Relaxed surfaces of Ti7MoN8 (Fm-3m)

Miller indices refer to the conventional cell with roughly a = 8.5 Å. A slab's termination, or an adsorbate's site, needn't be the most stable one. Unless it was free, the lattice is the bulk crystal's, which may come from another functional.

A (100) slab (2 Mo, 16 N and 14 Ti atoms), relaxed in RPBE with the first 16 atoms held:
32
Lattice="6.0562 0 0 0 6.0562 0 0 0 21.1619" pbc="T T F"
N 0 0 9.453
N 3.028 0 9.491
Ti 1.514 1.514 9.491
Ti 4.542 1.514 9.491
N 0 3.028 9.491
N 3.028 3.028 9.53
Ti 1.514 4.542 9.491
Ti 4.542 4.542 9.491
Mo 0 0 11.632
Ti 3.028 0 11.632
N 1.541 1.541 11.632
N 4.515 1.541 11.632
Ti 0 3.028 11.632
Ti 3.028 3.028 11.632
N 1.541 4.515 11.632
N 4.515 4.515 11.632
N 1.489 1.489 7.284
N 4.567 1.489 7.284
N 1.489 4.567 7.284
N 4.567 4.567 7.284
Ti 0 0 7.439
Ti 3.028 0 7.478
Ti 0 3.028 7.478
Mo 3.028 3.028 7.51
Ti 1.487 1.487 13.637
Ti 4.57 1.487 13.637
Ti 1.487 4.57 13.637
Ti 4.57 4.57 13.637
N 3.028 0 13.801
N 0 3.028 13.801
N 3.028 3.028 13.764
N 0 0 13.933

A (100) slab (2 Mo, 16 N and 14 Ti atoms), relaxed in RPBE with the first 16 atoms held:
32
Lattice="6.0562 0 0 0 6.0562 0 0 0 21.1619" pbc="T T F"
N 1.489 1.489 6.034
N 4.567 1.489 6.034
N 1.489 4.567 6.034
N 4.567 4.567 6.034
Ti 0 0 6.189
Ti 3.028 0 6.228
Ti 0 3.028 6.228
Mo 3.028 3.028 6.26
N 0 0 8.203
N 3.028 0 8.241
Ti 1.514 1.514 8.241
Ti 4.542 1.514 8.241
N 0 3.028 8.241
Ti 1.514 4.542 8.241
Ti 4.542 4.542 8.241
N 3.028 3.028 8.28
Ti 3.028 0 10.335
Ti 0 3.028 10.335
Ti 3.028 3.028 10.332
N 1.532 1.532 10.405
N 4.524 1.532 10.405
N 1.532 4.524 10.405
N 4.524 4.524 10.405
Mo 0 0 10.564
Ti 1.481 1.481 12.406
Ti 4.575 1.481 12.406
Ti 1.481 4.575 12.406
Ti 4.575 4.575 12.406
N 3.028 3.028 12.499
N 3.028 0 12.552
N 0 3.028 12.552
N 0 0 12.787

A (100) slab with O added as an adsorbate (2 Mo, 16 N, 1 O and 14 Ti atoms), relaxed in RPBE with the first 16 atoms held:
33
Lattice="6.0562 0 0 0 6.0562 0 0 0 21.1619" pbc="T T F"
N 0 0 5.979
N 3.028 0 6.111
N 0 3.028 6.111
N 3.028 3.028 6.148
Ti 1.487 1.487 6.275
Ti 4.57 1.487 6.275
Ti 1.487 4.57 6.275
Ti 4.57 4.57 6.275
Mo 0 0 8.28
Ti 3.028 0 8.28
N 1.541 1.541 8.28
N 4.515 1.541 8.28
Ti 0 3.028 8.28
Ti 3.028 3.028 8.28
N 1.541 4.515 8.28
N 4.515 4.515 8.28
N 3.028 0 10.438
Ti 1.558 1.557 10.401
Ti 4.5 1.557 10.402
N 0 3.028 10.438
N 3.029 3.028 10.447
Ti 1.558 4.499 10.401
Ti 4.5 4.499 10.402
N 0.001 0 10.489
Ti 0.003 0 12.428
Ti 3.028 0 12.436
Ti 6.055 3.028 12.437
N 1.497 1.499 12.58
N 4.557 1.497 12.581
N 1.497 4.557 12.58
N 4.557 4.559 12.581
Mo 3.026 3.028 12.993
O 3.029 3.028 14.687

A (100) slab with O added as an adsorbate (2 Mo, 16 N, 1 O and 14 Ti atoms), relaxed in RPBE with the first 16 atoms held:
33
Lattice="6.0562 0 0 0 6.0562 0 0 0 21.1619" pbc="T T F"
N 1.489 1.489 6.034
N 4.567 1.489 6.034
N 1.489 4.567 6.034
N 4.567 4.567 6.034
Ti 0 0 6.189
Ti 3.028 0 6.228
Ti 0 3.028 6.228
Mo 3.028 3.028 6.26
N 0 0 8.203
N 3.028 0 8.241
Ti 1.514 1.514 8.241
Ti 4.542 1.514 8.241
N 0 3.028 8.241
Ti 1.514 4.542 8.241
Ti 4.542 4.542 8.241
N 3.028 3.028 8.28
N 1.538 1.538 10.398
N 4.524 1.533 10.409
Ti 3.046 3.046 10.41
Ti 6.005 3.094 10.364
N 1.533 4.524 10.41
N 4.518 4.518 10.384
Ti 3.095 6.005 10.365
Mo 0 0.001 10.541
Ti 4.565 1.43 12.427
Ti 1.475 1.475 12.395
Ti 1.43 4.564 12.427
N 2.98 2.981 12.477
N 6.048 2.984 12.532
N 2.984 6.048 12.532
N 6.013 6.013 12.714
Ti 4.477 4.477 13.106
O 4.39 4.39 14.741

A (100) slab with CO added as an adsorbate (1 C, 2 Mo, 16 N, 1 O and 14 Ti atoms), relaxed in RPBE with the first 16 atoms held:
34
Lattice="6.0562 0 0 0 6.0562 0 0 0 21.1619" pbc="T T F"
N 0 0 5.979
N 3.028 0 6.111
N 0 3.028 6.111
N 3.028 3.028 6.148
Ti 1.487 1.487 6.275
Ti 4.57 1.487 6.275
Ti 1.487 4.57 6.275
Ti 4.57 4.57 6.275
Mo 0 0 8.28
Ti 3.028 0 8.28
N 1.541 1.541 8.28
N 4.515 1.541 8.28
Ti 0 3.028 8.28
Ti 3.028 3.028 8.28
N 1.541 4.515 8.28
N 4.515 4.515 8.28
Ti 1.555 1.556 10.432
Ti 4.501 1.556 10.432
N 3.028 3.028 10.371
Ti 1.556 4.501 10.432
Ti 4.501 4.501 10.432
N 0 0 10.466
N 3.028 0 10.462
N 0 3.028 10.462
Ti 0 0.001 12.444
Ti 3.028 0 12.455
Ti 6.055 3.028 12.455
N 1.462 1.463 12.585
N 4.593 1.463 12.584
N 1.462 4.594 12.585
N 4.593 4.594 12.584
Mo 3.027 3.029 12.659
C 3.023 3.028 14.641
O 3.019 3.028 15.811

A (100) slab (2 Mo, 16 N and 14 Ti atoms), relaxed in RPBE with the first 16 atoms held:
32
Lattice="6.0562 0 0 0 6.0562 0 0 0 21.1619" pbc="T T F"
N 0 0 5.979
N 3.028 0 6.111
N 0 3.028 6.111
N 3.028 3.028 6.148
Ti 1.487 1.487 6.275
Ti 4.57 1.487 6.275
Ti 1.487 4.57 6.275
Ti 4.57 4.57 6.275
Mo 0 0 8.28
Ti 3.028 0 8.28
N 1.541 1.541 8.28
N 4.515 1.541 8.28
Ti 0 3.028 8.28
Ti 3.028 3.028 8.28
N 1.541 4.515 8.28
N 4.515 4.515 8.28
N 3.028 3.028 10.348
Ti 1.539 1.539 10.449
Ti 4.517 1.539 10.448
Ti 1.539 4.517 10.449
Ti 4.517 4.517 10.448
N 0 0 10.477
N 3.028 0 10.457
N 0 3.028 10.457
Mo 3.027 3.029 12.406
Ti 0 0.001 12.477
Ti 3.028 0 12.459
Ti 0 3.028 12.459
N 1.489 1.489 12.648
N 4.567 1.489 12.648
N 1.489 4.568 12.649
N 4.567 4.567 12.648

A (100) slab (2 Mo, 16 N and 14 Ti atoms), relaxed in r2SCAN with the first 16 atoms held:
32
Lattice="5.9989 0 0 0 5.9989 0 0 0 21.1067" pbc="T T F"
N 1.47 1.47 6.047
N 4.529 1.47 6.047
N 1.47 4.529 6.047
N 4.529 4.529 6.047
Ti 0 0 6.181
Ti 2.999 0 6.224
Ti 0 2.999 6.224
Mo 2.999 2.999 6.257
N 0 0 8.177
N 2.999 0 8.221
Ti 1.5 1.5 8.221
Ti 4.499 1.5 8.221
N 0 2.999 8.221
Ti 1.5 4.499 8.221
Ti 4.499 4.499 8.221
N 2.999 2.999 8.265
Ti 2.999 0 10.292
Ti 0 2.999 10.292
Ti 2.999 2.999 10.29
N 1.521 1.521 10.366
N 4.478 1.521 10.366
N 1.521 4.478 10.366
N 4.478 4.478 10.366
Mo 0 0 10.526
Ti 1.465 1.465 12.35
Ti 4.533 1.465 12.35
Ti 1.465 4.533 12.35
Ti 4.533 4.533 12.35
N 2.999 2.999 12.428
N 2.999 0 12.479
N 0 2.999 12.479
N 0 0 12.732

A (100) slab with O added as an adsorbate (2 Mo, 16 N, 1 O and 14 Ti atoms), relaxed in r2SCAN with the first 16 atoms held:
33
Lattice="5.9989 0 0 0 5.9989 0 0 0 21.1067" pbc="T T F"
N 0 0 5.986
N 2.999 0 6.127
N 0 2.999 6.127
N 2.999 2.999 6.161
Ti 1.472 1.472 6.277
Ti 4.527 1.472 6.277
Ti 1.472 4.527 6.277
Ti 4.527 4.527 6.277
Mo 0 0 8.265
Ti 2.999 0 8.265
N 1.531 1.531 8.265
N 4.468 1.531 8.265
Ti 0 2.999 8.265
Ti 2.999 2.999 8.265
N 1.531 4.468 8.265
N 4.468 4.468 8.265
N 3 0 10.404
Ti 1.541 1.54 10.366
Ti 4.459 1.54 10.366
N 0 2.999 10.404
N 3 2.999 10.413
Ti 1.541 4.458 10.366
Ti 4.459 4.458 10.366
N 0 0 10.46
Ti 3.001 0 12.387
Ti 0 2.998 12.387
Ti 0.002 5.997 12.386
N 1.48 1.481 12.515
N 4.519 1.48 12.515
N 1.482 4.517 12.514
N 4.517 4.518 12.515
Mo 2.999 3 12.939
O 3 2.999 14.613

A (100) slab with O added as an adsorbate (2 Mo, 16 N, 1 O and 14 Ti atoms), relaxed in r2SCAN with the first 16 atoms held:
33
Lattice="5.9989 0 0 0 5.9989 0 0 0 21.1067" pbc="T T F"
N 1.47 1.47 6.047
N 4.529 1.47 6.047
N 1.47 4.529 6.047
N 4.529 4.529 6.047
Ti 0 0 6.181
Ti 2.999 0 6.224
Ti 0 2.999 6.224
Mo 2.999 2.999 6.257
N 0 0 8.177
N 2.999 0 8.221
Ti 1.5 1.5 8.221
Ti 4.499 1.5 8.221
N 0 2.999 8.221
Ti 1.5 4.499 8.221
Ti 4.499 4.499 8.221
N 2.999 2.999 8.265
Ti 5.949 3.054 10.321
N 4.475 4.475 10.339
Ti 3.054 5.949 10.321
N 1.53 1.53 10.351
N 4.476 1.518 10.372
Ti 3.012 3.012 10.373
N 1.518 4.476 10.372
Mo 0.017 0.017 10.516
Ti 1.447 1.447 12.338
Ti 4.517 1.414 12.374
N 2.952 2.952 12.405
Ti 1.414 4.517 12.374
N 5.986 2.954 12.461
N 2.954 5.986 12.461
N 5.95 5.95 12.669
Ti 4.431 4.431 13.02
O 4.334 4.334 14.635

A (100) slab (2 Mo, 16 N and 14 Ti atoms), relaxed in r2SCAN with the first 16 atoms held:
32
Lattice="5.9989 0 0 0 5.9989 0 0 0 21.1067" pbc="T T F"
N 0 0 5.986
N 2.999 0 6.127
N 0 2.999 6.127
N 2.999 2.999 6.161
Ti 1.472 1.472 6.277
Ti 4.527 1.472 6.277
Ti 1.472 4.527 6.277
Ti 4.527 4.527 6.277
Mo 0 0 8.265
Ti 2.999 0 8.265
N 1.531 1.531 8.265
N 4.468 1.531 8.265
Ti 0 2.999 8.265
Ti 2.999 2.999 8.265
N 1.531 4.468 8.265
N 4.468 4.468 8.265
N 2.999 2.999 10.302
N 0 0 10.449
N 3 0 10.423
Ti 1.528 1.528 10.414
Ti 4.471 1.528 10.414
N 0 2.999 10.423
Ti 1.528 4.471 10.413
Ti 4.471 4.47 10.414
Ti 0 0 12.43
Ti 3 0 12.407
Ti 0 2.999 12.407
Mo 3.001 2.998 12.352
N 1.471 1.469 12.58
N 4.529 1.469 12.58
N 1.471 4.528 12.579
N 4.53 4.527 12.58

A (100) slab (2 Mo, 16 N and 14 Ti atoms), relaxed in HSE06+D4 with the first 16 atoms held:
32
Lattice="5.9989 0 0 0 5.9989 0 0 0 21.1067" pbc="T T F"
N 0 0 5.986
N 2.999 0 6.127
N 0 2.999 6.127
N 2.999 2.999 6.161
Ti 1.472 1.472 6.277
Ti 4.527 1.472 6.277
Ti 1.472 4.527 6.277
Ti 4.527 4.527 6.277
Mo 0 0 8.265
Ti 2.999 0 8.265
N 1.531 1.531 8.265
N 4.468 1.531 8.265
Ti 0 2.999 8.265
Ti 2.999 2.999 8.265
N 1.531 4.468 8.265
N 4.468 4.468 8.265
N 2.999 2.999 10.232
N 0 0 10.426
N 2.999 0 10.387
Ti 1.537 1.537 10.357
Ti 4.462 1.537 10.357
N 0 2.999 10.387
Ti 1.537 4.462 10.357
Ti 4.462 4.462 10.357
Ti 2.999 0 12.326
Ti 0 2.999 12.326
Mo 2.999 2.999 12.271
Ti 0 0 12.353
N 1.46 1.46 12.494
N 4.539 1.46 12.494
N 1.46 4.539 12.494
N 4.539 4.539 12.494

A (100) slab with O added as an adsorbate (2 Mo, 16 N, 1 O and 14 Ti atoms), relaxed in HSE06+D4 with the first 16 atoms held:
33
Lattice="5.9989 0 0 0 5.9989 0 0 0 21.1067" pbc="T T F"
N 0 0 5.986
N 2.999 0 6.127
N 0 2.999 6.127
N 2.999 2.999 6.161
Ti 1.472 1.472 6.277
Ti 4.527 1.472 6.277
Ti 1.472 4.527 6.277
Ti 4.527 4.527 6.277
Mo 0 0 8.265
Ti 2.999 0 8.265
N 1.531 1.531 8.265
N 4.468 1.531 8.265
Ti 0 2.999 8.265
Ti 2.999 2.999 8.265
N 1.531 4.468 8.265
N 4.468 4.468 8.265
Ti 1.561 1.557 10.286
Ti 4.443 1.556 10.285
Ti 1.564 4.435 10.287
Ti 4.442 4.437 10.286
N 0 0 10.438
N 0.002 2.998 10.377
N 3.002 2.997 10.4
N 3.001 5.997 10.377
Ti 5.996 0.003 12.297
Ti 0.011 3.001 12.287
Ti 2.998 5.988 12.287
N 1.466 1.461 12.426
N 4.536 1.463 12.426
N 1.465 4.534 12.426
N 4.537 4.533 12.426
Mo 2.998 3.001 12.853
O 2.998 3.001 14.506
